Relaxed point defects in Li4TaNb3O12 (R3)

Each is one defect in a periodic cell, named by the atoms that it adds and removes. Nearby atoms may have rearranged, and its site needn't be the most stable one. Unless it was free, the lattice is the bulk crystal's, which may come from another functional.

Hf in place of one Ta atom (HfLi44Nb33O132Ta10, charge -1), loosely relaxed in r2SCAN:
220
Lattice="10.2736 -8.8972 0 -10.2736 -2.9657 9.2416 -2.5684 -10.38 -9.2416" pbc="T T T"
Li -2.568 -10.382 -9.23
Ta 0 -11.863 -8.583
O 6.127 -19.416 -7.686
O 6.042 -16.131 -7.688
O 3.554 -14.967 -7.685
O 0.671 -13.391 -7.685
O -1.661 -11.679 -7.685
O -1.9 -8.946 -7.686
Li 5.134 -17.796 -6.966
Li 2.567 -13.345 -6.966
Nb -0.003 -14.827 -6.264
Nb 5.137 -14.829 -6.265
Nb -2.568 -10.381 -6.265
O 4.242 -19.099 -5.372
O 1.581 -17.919 -5.369
O -0.682 -16.355 -5.36
O 4.452 -16.371 -5.372
O 6.808 -14.655 -5.374
O 1.674 -14.648 -5.371
O -0.994 -13.468 -5.366
O 4.147 -13.47 -5.369
O -3.25 -11.918 -5.366
O 1.888 -11.919 -5.37
O -0.896 -10.204 -5.368
O -3.559 -9.022 -5.368
O 1.576 -9.022 -5.365
O -0.679 -7.476 -5.37
Li 5.153 -11.86 -4.658
Li 2.565 -16.311 -4.649
Li -5.14 -11.863 -4.65
Li 0.002 -11.863 -4.648
Li -2.565 -7.409 -4.649
Nb -0.017 -17.81 -3.963
Nb 7.7 -13.325 -3.965
Nb -2.572 -13.343 -3.945
Nb 2.568 -13.346 -3.95
Nb -5.136 -8.895 -3.948
Nb -0.001 -8.9 -3.946
O 0.678 -19.338 -3.052
O 3.464 -17.617 -3.054
O 0.991 -16.446 -3.057
O 3.248 -14.888 -3.055
O -4.253 -13.171 -3.062
O 0.896 -13.169 -3.059
O 6.028 -13.162 -3.054
O -6.72 -11.991 -3.057
O 3.561 -11.988 -3.051
O -4.463 -10.439 -3.054
O 0.687 -10.444 -3.062
O -1.674 -8.714 -3.056
O -4.149 -7.529 -3.063
O -1.897 -5.98 -3.065
O -1.677 -17.61 -3.043
O -4.15 -16.43 -3.037
O -1.892 -14.883 -3.048
O -1.577 -11.988 -3.05
O 8.702 -11.985 -3.047
O 5.817 -10.437 -3.046
O 3.46 -8.724 -3.038
O 0.99 -7.541 -3.047
Li -0.005 -5.925 -2.355
Li -5.144 -14.826 -2.341
Li 0.001 -14.832 -2.35
Li 5.134 -14.824 -2.346
Li -7.707 -10.382 -2.348
Li -2.575 -10.374 -2.333
Li 2.567 -10.384 -2.341
Li 7.706 -10.381 -2.345
Nb 0.001 -20.759 -1.633
Nb -2.57 -16.308 -1.626
Nb 2.561 -16.315 -1.636
Nb -5.135 -11.866 -1.627
Nb 0 -11.859 -1.625
Nb 5.136 -11.867 -1.631
Nb -2.571 -7.407 -1.634
Nb 2.565 -7.419 -1.627
Nb 0.007 -2.974 -1.638
O -3.468 -11.708 -0.765
O -0.965 -10.495 -0.76
O -3.266 -8.934 -0.769
O -1.007 -19.408 -0.734
O -3.24 -17.857 -0.732
O 1.894 -17.863 -0.739
O -6.034 -16.119 -0.734
O -0.893 -16.122 -0.735
O -8.709 -14.956 -0.733
O -3.572 -14.957 -0.725
O 1.564 -14.964 -0.736
O -10.943 -13.409 -0.733
O -5.814 -13.414 -0.736
O -0.662 -13.415 -0.736
O 4.464 -13.409 -0.734
O -8.602 -11.672 -0.736
O 1.681 -11.675 -0.735
O 6.812 -11.671 -0.735
O -6.148 -10.513 -0.735
O 4.134 -10.513 -0.733
O 9.273 -10.516 -0.733
O 1.896 -8.961 -0.727
O 7.035 -8.961 -0.732
O -6.038 -7.221 -0.735
O -0.893 -7.211 -0.738
O 4.241 -7.223 -0.732
O -3.576 -6.053 -0.735
O 1.566 -6.059 -0.734
O -0.665 -4.511 -0.733
O 1.679 -2.772 -0.733
Li -5.139 -17.791 0.014
Li -0.001 -17.795 0.013
Li -7.707 -13.343 0.015
Li -2.563 -13.331 0.037
Li 2.567 -13.35 0.014
Li -5.145 -8.901 0.029
Li -0.009 -8.886 0.036
Li 5.135 -8.9 0.014
Li -2.565 -4.448 0.012
Li 2.569 -4.447 0.014
Ta -2.569 -19.276 0.661
Ta -5.135 -14.822 0.665
Ta -0.008 -14.833 0.665
Ta -7.705 -10.373 0.663
Hf -2.57 -10.375 0.65
Ta 2.561 -10.382 0.665
Ta 7.708 -10.385 0.657
Ta -5.137 -5.939 0.662
Ta 0.005 -5.937 0.663
Ta 5.133 -5.933 0.661
O -1.584 -17.932 1.559
O -4.474 -16.361 1.553
O 0.673 -16.365 1.553
O -1.659 -14.675 1.564
O -6.802 -14.645 1.556
O 3.476 -14.641 1.556
O -9.286 -13.484 1.559
O -4.163 -13.486 1.572
O 0.988 -13.491 1.559
O -1.878 -11.991 1.585
O -7.042 -11.908 1.558
O 3.239 -11.912 1.557
O -9.373 -10.2 1.551
O -4.313 -10.179 1.59
O 0.918 -10.204 1.573
O 6.049 -10.199 1.556
O -6.744 -9.021 1.563
O -1.523 -8.97 1.591
O 3.562 -9.039 1.555
O -4.466 -7.451 1.569
O 5.806 -7.463 1.555
O 0.695 -7.444 1.565
O -1.656 -5.743 1.56
O 3.475 -5.749 1.559
O -4.148 -4.587 1.556
O 0.992 -4.58 1.554
O -1.898 -3.014 1.559
Li -2.577 -16.311 2.283
Li -10.275 -11.863 2.276
Li -0.011 -11.875 2.28
Li 5.136 -11.865 2.274
Li -5.141 -11.848 2.278
Li -7.705 -7.409 2.283
Li -2.561 -7.418 2.279
Li 2.57 -7.419 2.284
Li -0.001 -2.965 2.277
Nb -7.703 -13.344 2.977
Nb -2.544 -13.307 2.962
Nb 2.565 -13.347 2.977
Nb -10.272 -8.899 2.976
Nb -5.117 -8.939 2.961
Nb -0.046 -8.896 2.962
Nb 5.135 -8.9 2.977
Nb -2.57 -4.453 2.977
O -0.984 -16.441 3.877
O -3.233 -14.889 3.864
O -6.035 -13.167 3.881
O -0.887 -13.177 3.901
O -3.558 -11.989 3.897
O 1.577 -11.988 3.88
O -5.831 -10.437 3.905
O -0.681 -10.432 3.894
O 4.453 -10.438 3.873
O -8.607 -8.726 3.88
O -3.467 -8.716 3.894
O 1.668 -8.697 3.868
O -6.142 -7.553 3.87
O -0.985 -7.526 3.907
O -8.388 -5.986 3.874
O -3.25 -5.985 3.883
O -6.033 -4.273 3.871
O -0.896 -4.268 3.874
O -3.562 -3.092 3.872
Li 0.007 -14.833 4.601
Li -7.71 -10.383 4.603
Li -2.569 -10.378 4.604
Li 2.558 -10.367 4.582
Li -5.143 -5.945 4.583
Li 0 -5.923 4.603
Nb -5.139 -11.864 5.299
Nb 0.002 -11.865 5.297
Nb -7.682 -7.422 5.279
Nb -2.568 -7.412 5.299
Nb -5.141 -2.968 5.291
O 0.688 -13.398 6.2
O -1.672 -11.683 6.2
O -4.147 -10.506 6.201
O 0.992 -10.503 6.195
O -7.026 -8.96 6.199
O -1.891 -8.951 6.201
O -9.368 -7.229 6.187
O -4.244 -7.234 6.197
O -6.71 -6.056 6.191
O -4.46 -4.507 6.19
O -6.814 -2.787 6.19
Li -5.139 -8.897 6.898
Li -0.001 -8.895 6.897
Li -7.703 -4.45 6.897
Nb -2.569 -10.382 7.613
Nb -5.137 -5.932 7.61
O -0.895 -10.188 8.509
O -3.572 -9.028 8.512
O -5.808 -7.478 8.508

Ti in place of one Nb atom (Li16Nb11O48Ta4Ti, charge +1), loosely relaxed in r2SCAN:
80
Lattice="-10.2736 0 0 -5.1368 -8.8972 0 -5.1368 -2.9657 9.2416" pbc="T T T"
Li -5.158 -8.9 0.03
Li -2.674 -4.454 0.006
Ta -10.193 -6.012 0.628
Ta -7.735 -1.465 0.634
Ta -5.153 -5.928 0.691
Ta -2.584 -1.482 0.688
O -9.336 -4.606 1.54
O -7.101 -3.032 1.497
O -11.843 -9.064 1.559
O -6.729 -9.044 1.575
O -14.763 -7.473 1.564
O -9.554 -7.508 1.569
O -11.915 -5.849 1.578
O -6.811 -5.736 1.579
O -4.152 -4.587 1.619
O -9.381 -1.288 1.559
O -4.231 -1.344 1.605
O -12.238 -3.027 1.66
Li -5.241 -2.988 2.241
Li -12.881 -7.513 2.281
Li -7.657 -7.402 2.307
Li -10.267 -2.959 2.303
Nb -12.714 -4.641 2.878
Nb -15.421 -8.913 2.993
Nb -10.24 -8.876 2.984
Nb -7.709 -4.421 2.982
O -13.509 -6.09 3.813
O -8.746 -3.066 3.85
O -13.755 -8.741 3.899
O -8.585 -8.708 3.909
O -11.248 -7.566 3.902
O -6.118 -7.519 3.875
O -8.379 -5.981 3.887
O -11.165 -4.314 3.9
O -6.102 -4.156 3.885
O -10.991 -1.541 3.887
O -5.804 -1.533 3.876
O -3.558 -3.394 4.258
Li -5.122 -5.8 4.51
Li -10.237 -5.948 4.645
Li -7.759 -1.48 4.574
Li -17.96 -10.352 4.722
Nb -12.85 -7.411 5.31
Nb -7.669 -7.369 5.281
Nb -10.268 -2.966 5.295
Ti -5.261 -2.708 5.253
O -14.251 -4.164 5.484
O -14.39 -10.52 6.187
O -9.316 -10.444 6.2
O -12.183 -8.951 6.204
O -17.293 -8.907 6.204
O -14.517 -7.158 6.23
O -9.326 -7.194 6.21
O -11.827 -6.073 6.186
O -6.605 -5.972 6.16
O -9.591 -4.497 6.209
O -11.918 -2.727 6.21
O -6.778 -2.79 6.258
Li -15.402 -8.982 6.845
Li -12.765 -4.411 6.85
Li -10.276 -8.853 6.91
Li -7.682 -4.438 6.884
Nb -18.04 -10.361 7.597
Nb -12.817 -10.42 7.605
Nb -10.265 -5.928 7.621
Nb -15.512 -6.06 7.687
O -13.792 -5.673 8.408
O -16.336 -10.176 8.507
O -11.195 -10.174 8.547
O -13.883 -9.017 8.483
O -8.727 -9.009 8.545
O -10.935 -7.471 8.518
O -8.595 -5.741 8.53
O -11.298 -4.58 8.492
O -6.143 -4.596 8.518
O -13.542 -3.018 8.493
O -8.387 -3.033 8.543
O -16.2 -7.494 8.602
Li -12.842 -7.388 9.231
Li -10.32 -2.997 9.212

Ti in place of one Nb atom (Li16Nb11O48Ta4Ti, charge +3), loosely relaxed in r2SCAN:
80
Lattice="-10.2736 0 0 -5.1368 -8.8972 0 -5.1368 -2.9657 9.2416" pbc="T T T"
Li -10.262 -8.846 0.05
Li -7.808 -4.421 0.014
Li -12.821 -4.479 0.06
Ta -5.21 -5.732 0.56
Ta -2.607 -1.503 0.633
Ta -10.292 -5.934 0.658
Ta -7.672 -1.513 0.674
O -6.759 -9.009 1.58
O -9.682 -7.496 1.568
O -6.742 -5.835 1.646
O -11.927 -5.695 1.585
O -9.222 -4.675 1.589
O -4.155 -4.546 1.585
O -7.029 -3.053 1.567
O -12.145 -2.966 1.573
O -9.393 -1.523 1.592
O -4.238 -1.291 1.58
O -11.916 -9.076 1.652
O -14.672 -7.396 1.702
Li -7.818 -7.408 2.157
Li -12.701 -7.366 2.267
Li -10.257 -3.222 2.291
Li -5.145 -2.943 2.32
Ti -15.57 -9.407 2.641
Nb -10.266 -8.914 2.999
Nb -7.655 -4.473 3.01
Nb -12.849 -4.385 2.983
O -15.173 -7.459 3.082
O -14.213 -8.378 3.709
O -8.552 -8.669 3.884
O -11.331 -7.579 3.897
O -8.28 -6.08 3.905
O -11.142 -4.254 3.865
O -5.995 -4.268 3.897
O -8.679 -3.157 3.919
O -3.546 -3.036 3.909
O -11.013 -1.585 3.915
O -5.82 -1.539 3.9
O -13.441 -5.885 3.971
Li -10.278 -5.905 4.396
Li -7.713 -10.34 4.641
Li -15.311 -5.778 4.716
Li -7.632 -1.662 4.745
Nb -12.825 -7.301 5.349
Nb -10.312 -2.977 5.3
Nb -5.106 -2.942 5.307
Nb -7.905 -7.429 5.422
O -12.272 -8.963 6.105
O -6.711 -6.125 6.131
O -14.422 -10.528 6.169
O -17.319 -8.959 6.179
O -14.548 -7.206 6.177
O -9.593 -4.556 6.208
O -14.764 -4.493 6.223
O -6.784 -2.758 6.22
O -9.282 -10.494 6.254
O -9.499 -7.312 6.32
O -11.883 -6.011 6.289
O -11.944 -2.81 6.25
Li -15.427 -8.896 6.823
Li -7.632 -4.434 6.82
Li -10.403 -8.982 6.855
Li -12.923 -4.415 6.929
Nb -17.975 -10.388 7.649
Nb -12.891 -10.365 7.614
Nb -15.427 -5.965 7.623
Nb -10.262 -5.805 7.623
O -16.305 -10.197 8.522
O -11.193 -10.118 8.494
O -13.869 -9.012 8.511
O -16.105 -7.486 8.532
O -13.756 -5.73 8.511
O -6.201 -4.593 8.467
O -8.395 -3.018 8.521
O -8.717 -9.083 8.633
O -11.018 -7.402 8.557
O -8.617 -5.777 8.553
O -11.273 -4.533 8.583
O -13.525 -3.032 8.567
Li -5.193 -2.954 8.7

Ti in place of one Nb atom (Li16Nb11O48Ta4Ti, atomic moments summing to 0.8 μB), loosely relaxed in r2SCAN:
80
Lattice="-10.2736 0 0 -5.1368 -8.8972 0 -5.1368 -2.9657 9.2416" pbc="T T T"
Li -15.382 -8.875 0.015
Li -12.835 -4.483 0.03
Li -7.686 -4.436 0.002
Ta -5.14 -5.897 0.639
Ta -7.679 -1.484 0.639
Ta -10.264 -5.938 0.662
Ta -2.544 -1.45 0.679
O -14.759 -7.443 1.55
O -9.356 -1.28 1.54
O -4.226 -1.326 1.544
O -11.844 -9.036 1.553
O -6.725 -9.008 1.573
O -9.593 -7.475 1.552
O -11.925 -5.755 1.561
O -6.795 -5.742 1.554
O -9.291 -4.595 1.569
O -4.135 -4.569 1.55
O -12.169 -3.006 1.56
O -7.056 -3.02 1.566
Li -12.859 -7.402 2.24
Li -7.699 -7.391 2.292
Li -5.147 -2.97 2.27
Li -10.254 -2.943 2.279
Nb -15.404 -8.889 2.976
Nb -10.273 -8.891 2.968
Nb -12.829 -4.439 2.974
Nb -7.7 -4.448 2.976
O -13.712 -8.712 3.866
O -8.603 -8.726 3.875
O -6.117 -7.553 3.898
O -11.246 -7.54 3.893
O -13.516 -5.985 3.871
O -8.38 -6 3.869
O -11.162 -4.271 3.879
O -6.027 -4.268 3.868
O -8.689 -3.105 3.898
O -3.549 -3.095 3.89
O -10.928 -1.538 3.866
O -5.811 -1.543 3.864
Li -10.258 -5.916 4.62
Li -5.146 -5.925 4.566
Li -12.81 -1.477 4.587
Li -7.704 -1.486 4.584
Nb -12.857 -7.43 5.269
Nb -7.747 -7.408 5.311
Nb -10.26 -2.997 5.315
Nb -5.13 -2.951 5.292
O -14.415 -10.511 6.201
O -9.293 -10.497 6.205
O -17.312 -8.957 6.193
O -12.172 -8.951 6.186
O -14.523 -7.244 6.188
O -9.387 -7.203 6.219
O -11.871 -6.053 6.201
O -6.738 -6.054 6.201
O -14.752 -4.507 6.194
O -9.618 -4.523 6.225
O -11.95 -2.783 6.18
O -6.808 -2.776 6.185
Li -7.727 -4.411 6.837
Li -15.421 -8.917 6.884
Li -10.276 -8.858 6.919
Li -12.852 -4.429 6.887
Ti -10.454 -5.965 7.514
Nb -17.966 -10.376 7.606
Nb -12.841 -10.38 7.608
Nb -15.417 -5.96 7.59
O -16.292 -10.201 8.503
O -11.167 -10.183 8.5
O -13.836 -9.029 8.515
O -8.691 -9.044 8.529
O -16.081 -7.5 8.503
O -10.922 -7.466 8.482
O -13.777 -5.746 8.517
O -11.284 -4.654 8.507
O -6.214 -4.629 8.495
O -13.494 -3.043 8.486
O -8.366 -3.042 8.502
O -8.689 -5.795 8.561
Li -10.273 -3.014 9.194

Ti in place of one Nb atom (Li16Nb11O48Ta4Ti, charge +2, atomic moments summing to 0.8 μB), loosely relaxed in r2SCAN:
80
Lattice="-10.2736 0 0 -5.1368 -8.8972 0 -5.1368 -2.9657 9.2416" pbc="T T T"
Li -10.254 -8.824 0.011
Li -12.855 -4.484 0.026
Li -7.705 -4.47 0.016
Ta -10.29 -5.911 0.646
Ta -2.642 -1.526 0.606
Ta -5.123 -5.994 0.67
Ta -7.656 -1.483 0.656
O -14.798 -7.563 1.514
O -9.392 -1.418 1.539
O -6.83 -8.997 1.555
O -9.686 -7.487 1.551
O -6.787 -5.782 1.562
O -11.943 -5.731 1.559
O -9.257 -4.641 1.589
O -4.144 -4.632 1.578
O -12.197 -2.995 1.551
O -7.017 -3.021 1.566
O -4.26 -1.297 1.559
O -11.943 -9.033 1.663
Li -7.846 -7.366 2.15
Li -12.889 -7.348 2.161
Li -10.27 -3.11 2.304
Li -5.121 -2.983 2.293
Ti -15.596 -9.247 2.557
Nb -10.28 -8.897 2.993
Nb -7.631 -4.453 2.964
Nb -12.855 -4.433 2.971
O -11.156 -4.281 3.842
O -10.953 -1.587 3.777
O -8.563 -8.67 3.862
O -11.317 -7.571 3.922
O -8.226 -6.09 3.862
O -13.484 -5.985 3.919
O -5.987 -4.276 3.878
O -8.668 -3.151 3.885
O -3.55 -3.078 3.885
O -5.816 -1.54 3.881
O -14.355 -8.427 4.029
O -15.52 -7.779 4.002
Li -10.231 -5.883 4.475
Li -17.936 -10.353 4.566
Li -15.327 -5.809 4.742
Li -7.639 -1.648 4.714
Nb -10.288 -2.974 5.263
Nb -5.109 -2.935 5.301
Nb -7.854 -7.411 5.385
Nb -12.781 -7.274 5.388
O -14.415 -10.498 6.135
O -17.278 -8.95 6.131
O -12.232 -8.946 6.111
O -9.277 -10.476 6.201
O -9.465 -7.266 6.25
O -6.69 -6.111 6.156
O -14.749 -4.486 6.218
O -9.607 -4.526 6.175
O -11.943 -2.776 6.175
O -6.802 -2.772 6.179
O -14.451 -7.179 6.299
O -11.857 -5.945 6.286
Li -15.404 -8.874 6.845
Li -7.688 -4.44 6.816
Li -10.346 -8.942 6.937
Li -12.897 -4.365 6.918
Nb -17.958 -10.365 7.591
Nb -12.884 -10.371 7.585
Nb -15.41 -5.92 7.652
Nb -10.297 -5.889 7.669
O -11.188 -10.139 8.445
O -16.295 -10.171 8.488
O -13.856 -9.028 8.513
O -8.705 -9.04 8.517
O -16.101 -7.459 8.537
O -10.942 -7.441 8.532
O -8.579 -5.757 8.498
O -13.732 -5.719 8.535
O -6.16 -4.547 8.514
O -13.474 -3.026 8.507
O -8.403 -3.022 8.489
O -11.241 -4.524 8.593
Li -5.126 -2.909 8.993

Ti in place of one Nb atom (Li44Nb32O132Ta11Ti, charge -1), relaxed in r2SCAN:
220
Lattice="10.2736 -8.8972 0 -10.2736 -2.9657 9.2416 -2.5684 -10.38 -9.2416" pbc="T T T"
Li -2.565 -10.379 -9.217
Ta -0.009 -11.863 -8.576
O 6.121 -19.412 -7.672
O 6.043 -16.129 -7.676
O 3.557 -14.973 -7.676
O 0.67 -13.396 -7.686
O -1.66 -11.677 -7.685
O -1.908 -8.943 -7.676
Li 2.573 -13.343 -6.968
Li 5.135 -17.791 -6.867
Nb 0.001 -14.833 -6.265
Nb 5.128 -14.854 -6.246
Nb -2.592 -10.356 -6.24
O 1.568 -17.919 -5.367
O -0.685 -16.372 -5.368
O 1.673 -14.662 -5.361
O 6.813 -14.639 -5.371
O -0.988 -13.475 -5.367
O 4.14 -13.472 -5.366
O -3.244 -11.926 -5.368
O 1.886 -11.919 -5.372
O -0.896 -10.197 -5.365
O 1.577 -9.022 -5.37
O -0.695 -7.468 -5.356
O 4.225 -19.064 -5.33
O 4.495 -16.363 -5.33
O -3.579 -9.051 -5.327
Li -0.001 -11.861 -4.655
Li 5.136 -11.866 -4.656
Li 2.622 -16.347 -4.624
Li -5.128 -11.796 -4.621
Li -2.625 -7.436 -4.621
Nb 0.005 -17.79 -3.95
Nb 7.704 -13.352 -3.953
Nb 2.569 -13.35 -3.952
Nb -2.571 -13.343 -3.949
Ti -5.138 -8.895 -3.916
Nb -0.004 -8.901 -3.949
O 0.681 -19.333 -3.051
O -1.676 -17.615 -3.055
O -4.149 -16.431 -3.05
O -1.887 -14.887 -3.053
O -4.239 -13.159 -3.052
O 0.892 -13.162 -3.057
O 6.031 -13.169 -3.052
O -1.58 -11.983 -3.053
O 3.56 -11.985 -3.054
O 8.698 -11.987 -3.052
O 0.686 -10.439 -3.054
O 5.819 -10.44 -3.052
O 3.468 -8.72 -3.052
O 0.997 -7.541 -3.054
O -1.895 -5.988 -3.051
O 3.5 -17.575 -3.045
O 0.994 -16.44 -3.05
O 3.251 -14.864 -3.034
O -6.736 -11.994 -3.032
O -4.511 -10.419 -3.043
O -1.658 -8.73 -3.034
O -4.132 -7.589 -3.042
Li 5.146 -14.865 -2.378
Li -2.609 -10.367 -2.379
Li -7.68 -10.349 -2.374
Li -5.141 -14.812 -2.344
Li 0.01 -14.831 -2.347
Li 2.569 -10.381 -2.347
Li 7.704 -10.381 -2.345
Li -0.012 -5.941 -2.343
Nb 2.605 -16.347 -1.655
Nb -5.124 -11.815 -1.653
Nb -2.618 -7.427 -1.655
Nb 0.005 -20.759 -1.632
Nb -2.566 -16.312 -1.634
Nb -0.001 -11.863 -1.634
Nb 5.134 -11.872 -1.633
Nb 2.567 -7.417 -1.633
Nb -0.004 -2.965 -1.632
O -1.007 -19.412 -0.731
O -3.239 -17.86 -0.735
O 1.899 -17.866 -0.734
O -6.032 -16.115 -0.741
O -0.896 -16.127 -0.737
O -8.709 -14.96 -0.738
O -3.565 -14.96 -0.737
O 1.568 -14.983 -0.742
O -10.942 -13.408 -0.736
O -5.786 -13.394 -0.747
O -0.665 -13.412 -0.74
O 4.466 -13.407 -0.727
O -8.603 -11.673 -0.729
O -3.455 -11.665 -0.735
O 1.672 -11.671 -0.739
O 6.807 -11.665 -0.731
O -6.143 -10.507 -0.714
O -1.001 -10.511 -0.73
O 4.132 -10.515 -0.736
O 9.269 -10.507 -0.732
O -3.241 -8.962 -0.717
O 1.898 -8.962 -0.738
O 7.033 -8.96 -0.732
O -6.028 -7.222 -0.715
O -0.917 -7.21 -0.744
O 4.244 -7.223 -0.736
O -3.58 -6.057 -0.732
O 1.563 -6.065 -0.739
O -0.673 -4.505 -0.733
O 1.673 -2.772 -0.738
Li -5.137 -17.785 0.023
Li 0.002 -17.798 0.013
Li 2.562 -13.356 0.002
Li -7.689 -13.344 0.002
Li -2.562 -13.343 0.008
Li -5.136 -8.896 0.014
Li -0.009 -8.886 0.001
Li 5.133 -8.899 0.023
Li 2.566 -4.451 0.013
Li -2.573 -4.446 0.015
Ta 0.018 -14.838 0.645
Ta -0.016 -5.943 0.649
Ta -2.576 -19.276 0.664
Ta -5.135 -14.818 0.65
Ta -7.709 -10.38 0.66
Ta -2.566 -10.382 0.657
Ta 2.572 -10.375 0.663
Ta 7.707 -10.374 0.666
Ta -5.135 -5.928 0.662
Ta 5.139 -5.936 0.664
O -6.797 -14.637 1.55
O -1.649 -14.643 1.55
O -1.582 -17.934 1.557
O -4.477 -16.35 1.551
O 0.669 -16.367 1.558
O 3.477 -14.645 1.56
O -9.285 -13.484 1.555
O -4.14 -13.479 1.555
O 0.994 -13.489 1.552
O -7.037 -11.908 1.558
O -1.893 -11.91 1.558
O 3.236 -11.912 1.555
O -9.372 -10.2 1.562
O -4.225 -10.197 1.562
O 0.907 -10.196 1.556
O 6.049 -10.19 1.567
O -6.72 -9.037 1.564
O -1.579 -9.036 1.559
O 3.557 -9.038 1.557
O -4.467 -7.457 1.563
O 0.665 -7.465 1.552
O 5.808 -7.46 1.567
O 3.478 -5.751 1.553
O -1.666 -5.743 1.56
O -4.15 -4.58 1.565
O 0.987 -4.598 1.552
O -1.901 -3.01 1.557
Li -2.578 -16.308 2.268
Li -10.281 -11.869 2.278
Li -5.136 -11.864 2.273
Li 0.003 -11.866 2.272
Li 5.132 -11.854 2.28
Li -7.709 -7.416 2.276
Li -2.569 -7.411 2.275
Li 2.569 -7.419 2.275
Li 0.002 -2.964 2.275
Nb -2.563 -13.353 2.968
Nb -7.707 -13.349 2.972
Nb 2.57 -13.346 2.974
Nb -10.282 -8.905 2.981
Nb -5.136 -8.899 2.975
Nb 0.002 -8.898 2.973
Nb 5.168 -8.889 3.001
Nb -2.57 -4.439 2.984
O -0.99 -16.433 3.877
O -3.247 -14.883 3.874
O -6.032 -13.166 3.872
O -0.891 -13.166 3.873
O -3.555 -11.992 3.875
O 1.578 -11.988 3.875
O -5.815 -10.436 3.877
O -0.681 -10.437 3.874
O 4.46 -10.436 3.877
O -8.606 -8.722 3.877
O -3.464 -8.717 3.877
O 1.671 -8.721 3.874
O -6.129 -7.542 3.878
O -0.993 -7.54 3.875
O -8.386 -5.989 3.874
O -3.25 -5.983 3.877
O -6.032 -4.271 3.87
O -0.894 -4.272 3.876
O -3.552 -3.079 3.887
Li 0 -14.827 4.591
Li -7.704 -10.382 4.591
Li -2.568 -10.38 4.591
Li 2.573 -10.378 4.589
Li -5.138 -5.93 4.593
Li 0.001 -5.931 4.591
Nb -5.133 -11.87 5.289
Nb 0 -11.863 5.29
Nb -7.71 -7.417 5.293
Nb -2.568 -7.411 5.294
Nb -5.137 -2.959 5.295
O 0.68 -13.403 6.189
O -1.674 -11.682 6.192
O -4.143 -10.507 6.192
O 0.991 -10.504 6.19
O -7.023 -8.956 6.189
O -1.89 -8.954 6.192
O -9.383 -7.238 6.192
O -4.244 -7.237 6.188
O -6.717 -6.058 6.191
O -4.462 -4.508 6.185
O -6.817 -2.789 6.188
Li -5.137 -8.898 6.898
Li 0 -8.896 6.896
Li -7.707 -4.448 6.897
Nb -2.569 -10.38 7.612
Nb -5.137 -5.929 7.611
O -0.895 -10.189 8.509
O -3.57 -9.027 8.509
O -5.803 -7.48 8.509

Sn in place of one Ta atom (Li16Nb12O48SnTa3, charge -1), relaxed in r2SCAN:
80
Lattice="-10.2736 0 0 -5.1368 -8.8972 0 -5.1368 -2.9657 9.2416" pbc="T T T"
Li -15.409 -8.899 0.01
Li -10.265 -8.876 0.036
Li -12.847 -4.461 0.036
Li -7.722 -4.439 0.035
Sn -10.272 -5.933 0.618
Ta -5.142 -5.924 0.667
Ta -7.698 -1.481 0.667
Ta -2.571 -1.489 0.668
O -11.863 -9.028 1.563
O -6.714 -9.039 1.564
O -14.748 -7.466 1.56
O -9.56 -7.545 1.573
O -6.796 -5.764 1.566
O -12.02 -5.749 1.581
O -4.169 -4.576 1.556
O -9.236 -4.505 1.571
O -12.163 -3.011 1.558
O -7.015 -3.001 1.554
O -9.363 -1.298 1.564
O -4.222 -1.325 1.564
Li -12.843 -7.404 2.263
Li -7.714 -7.429 2.271
Li -10.269 -2.976 2.266
Li -5.139 -2.967 2.302
Nb -7.767 -4.454 2.949
Nb -15.407 -8.898 2.977
Nb -10.246 -8.844 2.95
Nb -12.809 -4.501 2.95
O -13.738 -8.722 3.878
O -8.59 -8.729 3.901
O -11.264 -7.533 3.893
O -6.125 -7.543 3.883
O -13.542 -5.992 3.897
O -8.391 -5.993 3.887
O -11.163 -4.272 3.884
O -6.051 -4.26 3.856
O -8.69 -3.079 3.905
O -3.557 -3.11 3.861
O -10.955 -1.54 3.877
O -5.803 -1.524 3.857
Li -10.274 -5.929 4.602
Li -5.154 -5.909 4.589
Li -7.674 -1.482 4.592
Li -2.579 -1.508 4.588
Nb -5.136 -2.966 5.229
Nb -12.847 -7.41 5.297
Nb -7.705 -7.42 5.297
Nb -10.27 -2.957 5.298
O -14.424 -10.499 6.198
O -9.267 -10.517 6.178
O -17.292 -8.956 6.195
O -12.161 -8.951 6.186
O -14.517 -7.24 6.198
O -9.379 -7.24 6.201
O -11.852 -6.053 6.201
O -6.719 -6.053 6.19
O -14.75 -4.509 6.178
O -9.595 -4.509 6.195
O -11.948 -2.796 6.188
O -6.805 -2.764 6.178
Li -15.418 -8.894 6.918
Li -10.272 -8.916 6.885
Li -12.866 -4.445 6.886
Li -7.694 -4.432 6.885
Nb -17.988 -10.384 7.609
Nb -12.831 -10.386 7.611
Nb -15.411 -5.924 7.611
Nb -10.272 -5.93 7.616
O -16.31 -10.223 8.492
O -11.158 -10.193 8.505
O -13.817 -9.014 8.491
O -8.714 -9.031 8.506
O -16.111 -7.462 8.49
O -10.95 -7.48 8.507
O -13.734 -5.732 8.5
O -8.599 -5.748 8.511
O -11.271 -4.578 8.514
O -6.14 -4.57 8.509
O -13.519 -3.038 8.502
O -8.37 -3.041 8.495
